Relaxed structures from a DFT study of an extra O atom in amorphous MoN

They can include metastable forms, forms that only their symmetry keeps from distorting, and reference structures, such as a clean host or a free molecule. Many lattices were held, and may come from another functional. Learned potentials proposed many of the starting structures, and made any amorphous part.

A cell of the glass with one added O atom (56 Mo, 56 N and 1 O atoms), relaxed in r2SCAN:
113
Lattice="10.9723 0.0821 -0.1936 0.0798 10.902 0.2271 -0.1949 0.2266 11.0005" pbc="T T T"
N 4.1 0.104 0.022
Mo 0.956 3.55 0.06
N 8.864 8.45 0.062
N 1.992 5.337 0.288
Mo 5.804 9.798 0.393
Mo 8.839 0.911 0.504
Mo 8.236 3.739 0.488
N 1.08 7.662 0.509
Mo 5.726 2.856 0.588
N 0.619 10.154 0.75
Mo 3.026 6.83 1.22
N 4.38 8.434 1.156
N 7.535 10.482 1.176
N 4.059 3.682 1.437
Mo 1.084 0.92 1.543
N 6.657 6.817 1.569
Mo 0.51 6.065 1.656
Mo 5.409 5.159 2.022
N 9.594 7.009 2.013
Mo 8.024 8.591 1.957
N 10.087 1.093 2.076
N 0.885 3.027 2.148
Mo 1.394 8.907 2.108
Mo 3.724 10.222 2.132
N 5.869 1.81 2.324
N 8.861 3.988 2.321
N 2.853 1.07 2.465
Mo 2.555 4.497 2.451
Mo 8.021 5.775 2.606
Mo 5.636 8.131 2.754
N 3.922 6.165 3.028
Mo 6.604 10.808 2.992
Mo 7.088 3.2 3.217
N 10.841 9.22 3.166
Mo 9.88 2.659 3.375
N 0.881 5.534 3.646
N 2.672 8.999 3.748
N 8.107 9.587 3.71
Mo 4.363 1.402 3.805
N 6.445 5.063 3.831
Mo 10.612 7.264 3.832
Mo 9.697 10.73 3.784
Mo 1.673 2.082 3.889
N 3.272 3.371 4.019
Mo 2.367 6.945 4.132
N 8.953 6.154 4.448
N 1.302 0.384 4.843
N 5.87 8.184 4.785
N 5.843 10.962 4.823
O 5.745 2.575 4.909
N 8.493 3.36 4.91
Mo 8.097 7.912 4.882
Mo 5.036 6.224 4.965
Mo 4.245 9.623 5.04
N 0.148 2.726 5.137
Mo 1.624 4.326 5.193
Mo 0.965 9.227 5.21
Mo 7.826 1.542 5.388
N 10.079 8.296 5.52
Mo 7.559 5.297 5.638
N 3.147 5.709 5.648
Mo 10.687 0.892 5.781
N 8.971 10.874 5.842
Mo 4.166 3.533 5.9
Mo 5.292 0.953 6.337
N 5.673 4.716 6.32
N 0.192 5.325 6.315
Mo 2.655 0.88 6.355
Mo 9.976 3.797 6.368
N 2.716 9.442 6.402
N 2.319 2.924 6.701
Mo 2.844 7.442 6.8
Mo 6.027 8.218 6.776
Mo 0.301 7.176 7.132
N 7.084 1.738 7.189
Mo 9.71 9.404 7.247
N 5.212 10.002 7.213
N 8.52 4.805 7.341
N 7.782 8.624 7.673
Mo 5.497 5.951 7.828
Mo 1.269 4.338 7.894
N 10.693 11.073 7.932
N 10.747 2.981 8.021
N 4.433 7.672 7.962
Mo 7.935 6.576 8.137
Mo 1.522 9.884 8.075
N 1.829 6.281 8.299
Mo 3.607 2.579 8.398
N 2.509 0.874 8.495
Mo 6.204 1.874 8.84
N 0.176 8.43 8.78
Mo 4.355 10.731 8.903
Mo 9.739 4.569 8.981
Mo 10.476 1.491 9.374
N 2.815 9.289 9.501
Mo 7.799 9.472 9.477
N 5.125 3.393 9.563
N 2.305 3.679 9.568
N 6.305 10.9 9.646
N 4.728 6.041 9.702
N 8.061 5.41 9.929
Mo 0.616 6.589 9.908
Mo 4.223 8.04 9.977
N 9.126 11.066 10.037
Mo 10.39 9.341 10.214
N 6.2 8.302 10.258
Mo 3.744 4.577 10.54
N 9.789 3.244 10.553
Mo 2.089 10.964 10.599
N 1.148 1.842 10.716
N 7.244 2.239 10.703
Mo 6.432 6.246 10.721
Mo 9.176 6.78 10.903

A cell of the glass after its guest was taken out (56 Mo and 56 N atoms), relaxed in r2SCAN:
112
Lattice="10.9723 0.0821 -0.1936 0.0798 10.902 0.2271 -0.1949 0.2266 11.0005" pbc="T T T"
N 4.105 0.098 0.021
N 8.858 8.437 0.07
N 1.997 5.346 0.299
Mo 5.801 9.79 0.39
Mo 8.839 0.891 0.528
Mo 8.233 3.731 0.489
N 1.092 7.678 0.51
Mo 5.733 2.832 0.581
N 0.631 10.166 0.765
N 4.378 8.446 1.139
Mo 3.047 6.84 1.214
N 7.516 10.476 1.192
N 4.058 3.672 1.436
Mo 1.119 0.944 1.542
N 6.656 6.819 1.603
Mo 0.532 6.087 1.669
Mo 5.396 5.146 2.014
N 9.591 6.983 2.016
Mo 7.991 8.569 1.957
N 10.131 1.072 2.088
N 0.895 3.052 2.125
Mo 1.411 8.921 2.11
Mo 3.726 10.23 2.162
N 5.852 1.789 2.327
N 8.904 4.031 2.31
N 2.909 1.087 2.495
Mo 2.567 4.527 2.46
Mo 8.002 5.767 2.674
Mo 5.594 8.139 2.767
N 3.954 6.234 3.036
Mo 6.614 10.77 3.025
Mo 7.127 3.176 3.135
N 10.851 9.223 3.168
Mo 9.939 2.674 3.31
N 0.894 5.546 3.662
N 8.113 9.544 3.721
Mo 4.476 1.523 3.826
N 6.369 4.965 3.848
Mo 10.609 7.267 3.833
N 2.703 9.041 3.765
Mo 9.695 10.715 3.785
Mo 1.702 2.109 3.872
N 3.33 3.387 4.012
Mo 2.369 6.978 4.132
N 8.982 6.14 4.483
N 5.921 0.232 4.66
N 1.306 0.415 4.829
N 8.49 3.318 4.842
N 5.862 8.171 4.809
Mo 8.072 7.879 4.909
Mo 5.034 6.203 4.984
N 0.158 2.743 5.116
Mo 4.287 9.675 5.074
Mo 1.652 4.354 5.195
Mo 0.963 9.25 5.207
Mo 7.769 1.531 5.355
Mo 7.54 5.211 5.541
N 10.073 8.298 5.518
N 3.129 5.766 5.642
Mo 10.678 0.929 5.762
N 8.964 10.871 5.802
Mo 4.154 3.41 5.877
N 5.613 4.631 6.335
N 0.208 5.316 6.313
Mo 2.624 0.875 6.375
Mo 5.319 0.968 6.4
Mo 9.966 3.792 6.351
N 2.703 9.486 6.398
N 2.324 2.937 6.726
Mo 2.794 7.488 6.781
Mo 6.01 8.216 6.8
N 7.057 1.817 7.148
Mo 0.285 7.186 7.134
Mo 9.692 9.428 7.227
N 5.147 9.978 7.186
N 8.494 4.793 7.307
N 7.788 8.598 7.662
Mo 5.524 5.897 7.833
Mo 1.229 4.347 7.917
N 4.415 7.603 7.937
N 10.662 11.098 7.918
N 10.724 2.958 8.001
Mo 7.902 6.543 8.125
Mo 1.483 9.901 8.083
N 1.809 6.29 8.306
Mo 3.58 2.558 8.424
N 2.491 0.863 8.505
Mo 6.19 1.865 8.845
N 0.145 8.439 8.778
Mo 4.339 10.715 8.915
Mo 9.717 4.54 8.953
Mo 10.471 1.482 9.381
N 2.801 9.274 9.483
Mo 7.796 9.452 9.477
N 5.118 3.379 9.562
N 2.311 3.693 9.575
N 6.308 10.888 9.628
N 4.756 6.027 9.7
N 8.063 5.406 9.927
Mo 0.614 6.607 9.919
Mo 4.217 8.022 9.953
N 9.117 11.053 10.058
Mo 10.388 9.346 10.233
N 6.197 8.29 10.261
N 9.785 3.242 10.54
Mo 3.757 4.574 10.546
Mo 2.091 10.961 10.607
N 1.148 1.845 10.704
N 7.258 2.223 10.702
Mo 6.435 6.246 10.748
Mo 9.183 6.765 10.901
Mo 0.758 3.794 11.031

A cell of the glass after its guest was taken out (56 Mo and 56 N atoms), relaxed in r2SCAN:
112
Lattice="10.9723 0.0821 -0.1936 0.0798 10.902 0.2271 -0.1949 0.2266 11.0005" pbc="T T T"
N 4.125 0.098 -0.056
Mo 1.046 3.51 0.081
N 8.888 8.45 0.078
N 2.052 5.318 0.261
Mo 5.868 9.805 0.34
N 1.232 7.682 0.438
Mo 8.956 0.946 0.496
Mo 5.801 2.8 0.545
Mo 8.265 3.732 0.572
N 0.54 10.166 0.759
Mo 3.127 6.857 1.127
N 4.428 8.47 1.069
N 7.607 10.502 1.212
N 4.133 3.662 1.422
Mo 1.078 0.922 1.493
N 6.724 6.771 1.573
Mo 0.625 6.12 1.668
Mo 5.453 5.123 2.039
N 9.627 6.978 2.021
Mo 8.047 8.586 1.968
Mo 3.659 10.273 2
N 1.058 3.069 2.069
Mo 1.402 8.911 2.051
N 10.127 1.069 2.203
N 5.832 1.753 2.292
Mo 2.639 4.535 2.431
N 2.816 1.072 2.47
N 8.82 3.9 2.454
Mo 8.065 5.722 2.662
Mo 5.625 8.058 2.683
Mo 6.454 10.732 2.906
N 3.99 6.268 2.995
N 10.848 9.299 3.171
Mo 6.961 3.093 3.337
Mo 9.589 2.469 3.561
N 0.91 5.565 3.638
N 2.629 9.025 3.715
N 7.972 9.66 3.718
Mo 4.391 1.444 3.817
Mo 1.651 2.19 3.827
Mo 10.607 7.329 3.816
N 6.47 5.027 3.89
Mo 9.608 10.693 3.93
N 3.273 3.418 4.045
Mo 2.379 6.97 4.12
N 8.983 6.214 4.482
N 5.831 8.152 4.726
N 5.732 10.842 4.746
N 1.242 0.476 4.801
Mo 5.042 6.205 4.938
Mo 8.103 7.997 4.854
N 5.925 2.431 5.006
Mo 4.189 9.57 4.956
N 0.023 2.804 5.079
Mo 1.634 4.364 5.232
Mo 0.96 9.299 5.191
N 10.091 8.377 5.538
Mo 7.568 5.405 5.635
N 3.182 5.735 5.622
Mo 10.667 0.974 5.822
Mo 7.835 1.817 5.881
Mo 4.288 3.42 5.863
N 8.843 11.011 6.003
Mo 5.297 0.845 6.266
Mo 2.649 0.851 6.291
N 5.694 4.711 6.334
N 0.097 5.265 6.27
N 2.718 9.491 6.386
Mo 9.892 3.715 6.527
N 2.353 2.915 6.621
Mo 2.75 7.493 6.729
Mo 6.04 8.206 6.733
Mo 0.303 7.067 7.091
N 5.252 9.93 7.238
N 8.647 5.08 7.287
Mo 9.72 9.501 7.257
N 8.082 2.429 7.65
N 7.829 8.58 7.66
Mo 5.545 5.924 7.838
Mo 1.318 4.363 7.854
N 4.415 7.588 7.866
N 10.719 11.131 7.961
Mo 1.492 9.888 8.059
Mo 7.873 6.615 8.247
Mo 3.662 2.526 8.32
N -0.082 2.98 8.346
N 1.837 6.276 8.278
N 2.522 0.828 8.435
Mo 6.429 1.901 8.653
N 0.174 8.391 8.723
Mo 4.391 10.732 8.873
Mo 9.763 4.589 9.027
Mo 10.434 1.522 9.431
N 5.183 3.199 9.535
N 2.389 3.655 9.504
N 2.869 9.302 9.453
Mo 7.832 9.474 9.472
N 6.367 10.986 9.585
N 4.741 5.996 9.679
Mo 0.61 6.572 9.896
Mo 4.281 8.02 9.859
N 8.106 5.398 9.997
N 9.146 11.023 10.028
N 6.23 8.277 10.226
Mo 10.413 9.32 10.178
Mo 3.811 4.517 10.514
N 9.862 3.281 10.634
Mo 2.045 10.894 10.564
N 1.217 1.808 10.674
N 7.369 2.259 10.698
Mo 6.428 6.178 10.745
Mo 9.204 6.779 10.947

A cell of the glass with one added O atom (56 Mo, 56 N and 1 O atoms), relaxed in r2SCAN:
113
Lattice="10.7448 -0.1602 0.0032 -0.1584 11.0033 0.1257 0.0035 0.1262 10.7966" pbc="T T T"
N 1.939 3.956 0.137
Mo 0.572 5.918 0.072
Mo 5.927 5.666 0.411
Mo 0.033 8.576 0.53
N 1.995 0.088 0.627
N 2.018 8.26 0.79
N 7.731 2.047 0.856
N 10.247 2.498 0.862
N 5.704 3.731 0.891
N 7.892 5.333 0.878
Mo 8.54 9.945 0.952
N 4.721 0.252 1.228
Mo 3.697 3.753 1.226
N 4.128 5.935 1.248
Mo 0.199 0.823 1.264
Mo 5.907 9.538 1.461
Mo 5.811 1.863 1.625
N 6.124 7.551 1.803
Mo 3.181 9.723 1.806
Mo 0.842 3.735 1.897
N 9.228 8.287 1.876
N 0.958 5.727 2.006
Mo 2.628 6.77 2.209
Mo 2.763 1.279 2.311
N 9.164 0.074 2.38
Mo 8.937 2.381 2.507
Mo 8.002 4.962 2.779
Mo 10.272 6.717 2.801
N 1.031 0.212 3.041
N 4.2 2.583 3.043
Mo 5.362 6.199 3.15
Mo 7.605 7.844 3.175
N 6.991 1.731 3.288
N 2.995 8.425 3.268
Mo 10.249 9.537 3.42
Mo 7.219 10.71 3.6
N 3.427 10.86 3.723
Mo 3.045 4.008 3.852
N 6.39 4.627 3.932
Mo 0.447 1.975 3.956
N 1.098 3.861 3.976
N 3.413 5.975 4.044
Mo 5.213 0.996 4.176
N 8.782 6.32 4.209
Mo 4.665 9.321 4.297
Mo 10.035 4.49 4.449
N 9.372 2.435 4.604
N 0.419 6.343 4.615
N 6.065 7.549 4.561
N 8.461 9.201 4.555
Mo 7.445 3.055 4.834
Mo 1.965 7.586 4.829
Mo 1.916 0.159 4.936
N 0.89 9.335 5.107
N 6.182 10.489 5.348
Mo 7.171 5.881 5.43
Mo 10.139 7.757 5.402
N 5.701 2.358 5.615
N 3.52 0.867 5.939
N 3.198 3.572 5.868
N 3.712 8.32 5.905
N 0.976 1.758 5.957
Mo 3.512 5.551 6.037
Mo 9.678 1.192 6.386
N 5.401 5.636 6.41
N 10.427 4.354 6.544
Mo 7.725 9.669 6.589
N 8.061 2.548 6.74
Mo 5.584 7.752 6.749
Mo 4.155 10.162 6.748
Mo 6.766 0.952 6.807
Mo 1.453 3.589 6.919
N 0.876 7.455 6.867
Mo 4.452 2.333 7.076
O 8.064 5.372 7.151
N 9.374 8.586 7.213
Mo 0.567 9.532 7.311
Mo 2.248 0.779 7.644
N 8.461 0.215 7.732
Mo 2.813 7.394 7.73
N 5.926 9.8 7.686
N 0.177 0.445 7.852
Mo 0.54 5.764 7.933
Mo 8.083 7.194 7.877
N 2.608 9.639 7.932
Mo 9.176 3.556 8.036
N 4.396 3.898 8.301
Mo 5.199 5.768 8.469
N 5.971 1.539 8.637
N 1.763 2.669 8.626
N 4.657 7.747 8.707
Mo 2.712 4.665 9.115
Mo 9.334 9.939 9.086
Mo 10.667 1.699 9.167
N 3.405 0.627 9.314
N 7.561 3.532 9.277
Mo 6.476 8.687 9.303
N 9.941 5.117 9.442
N 1.934 6.58 9.441
N 0.429 9.259 9.437
N 6.822 6.542 9.47
Mo 7.828 1.527 9.74
Mo 5.619 3.278 9.742
N 8.432 8.325 9.747
Mo 2.319 9.871 9.997
Mo 5.176 0.285 10.089
Mo 3.556 7.358 10.349
N 9.572 0.464 10.365
Mo 2.401 2.051 10.534
Mo 8.966 6.576 10.501
N 6.855 10.383 10.507
Mo 8.887 3.798 10.835
N 4.269 9.29 10.902

A cell of the glass with one added O atom (56 Mo, 56 N and 1 O atoms), relaxed in r2SCAN:
113
Lattice="10.7086 -0.1 0.0716 -0.1026 10.9408 0.0457 0.0728 0.0452 10.838" pbc="T T T"
Mo 5.518 8.088 0.096
Mo 0.007 10.53 0.106
N 1.753 2.483 0.473
Mo 2.948 4.104 0.535
Mo 10.384 4.846 0.557
N 1.998 10.703 0.72
Mo 1.921 6.861 0.811
Mo 7.87 2.793 0.942
N 6.364 1.323 1.099
Mo 10.488 2.091 1.093
N 3.616 8.142 1.05
Mo 7.914 10.858 1.102
N 6.22 6.554 1.542
N 8.465 4.788 1.558
N 6.151 9.558 1.6
Mo 7.653 8.128 1.687
N 3.99 2.746 1.823
N 3.199 5.678 1.933
Mo 2.47 1.292 2.019
N 0.397 3.964 2.021
N 0.408 6.432 2.042
Mo 10.329 8.156 2.048
N 8.839 1.459 2.249
Mo 2.685 9.351 2.426
N 6.651 3.336 2.736
N 0.673 9.687 2.743
N 8.72 9.693 2.66
N 4.023 0.052 2.751
Mo 4.622 6.867 2.779
Mo 6.906 5.218 2.971
N 8.739 7.002 2.982
Mo 10.305 0.215 3.125
Mo 5.401 1.755 3.085
Mo 9.73 5.146 3.171
Mo 3.866 4.187 3.329
Mo 2.101 6.645 3.605
N 1.428 1.035 3.72
Mo 0.924 3.057 3.679
Mo 5.311 9.7 3.699
Mo 7.854 2.109 3.927
N 6.661 0.381 4.055
N 9.553 3.332 4.093
N 2.082 4.618 4.308
N 6.573 8.241 4.396
Mo 1.009 9.085 4.639
Mo 8.016 9.829 4.65
Mo 3.144 0.327 4.686
N 3.965 6.56 4.653
N 5.001 3.097 4.841
N 9.207 0.654 4.894
N 7.113 5.332 4.974
N 9.751 5.831 5.074
Mo 8.216 7.283 5.084
Mo 3.51 8.422 5.108
N 9.711 8.68 5.151
Mo 5.179 5.157 5.419
Mo 3.081 3.221 5.549
Mo 0.358 0.877 5.629
Mo 8.539 4.037 5.627
Mo 5.868 1.241 5.738
Mo 0.76 5.438 5.66
N 1.456 7.336 5.684
N 1.135 2.641 5.783
N 7.403 2.422 5.941
N 1.56 10.384 6.105
Mo 5.988 8.895 6.302
N 3.906 1.229 6.427
Mo 8.46 0.508 6.854
N 3.88 4.489 6.983
N 5.504 6.775 7.035
N 8.399 6.861 7.034
N 4.007 9.157 6.961
Mo 9.022 8.943 7.088
Mo 2.019 8.583 7.324
N 6.287 10.728 7.251
Mo 0.361 3.454 7.446
N 10.227 1.365 7.563
N 9.045 3.81 7.612
N 0.451 5.564 7.682
N 0.027 8.687 8.01
Mo 4.397 0.036 8.09
N 5.983 3.137 8.135
Mo 0.436 10.704 8.095
Mo 4.047 2.611 8.153
Mo 5.504 5.106 8.282
Mo 9.119 5.656 8.349
N 2.649 6.812 8.334
Mo 2.301 4.807 8.366
Mo 7.052 7.452 8.391
N 1.912 2.649 8.473
Mo 4.356 7.782 8.486
O 7.826 1.326 8.645
N 2.326 10.438 8.686
Mo 7.614 3.419 9.075
Mo 7.1 10.178 9.104
Mo 0.777 7.057 9.23
Mo 9.678 1.346 9.573
N 4.068 4.215 9.626
N 5.655 6.543 9.686
N 4.38 9.427 9.726
Mo 2.402 1.281 9.817
N 4.483 1.265 9.77
N 9.431 6.321 10.229
N 8.793 10.458 10.182
N 1.498 5.225 10.305
N 9.544 3.259 10.385
Mo 8.992 8.374 10.423
Mo 2.463 9.13 10.38
Mo 7.411 5.985 10.727
N 6.649 4.103 10.787
N 0.379 8.43 10.846
Mo 5.533 10.769 10.809
Mo 5.11 2.888 10.882
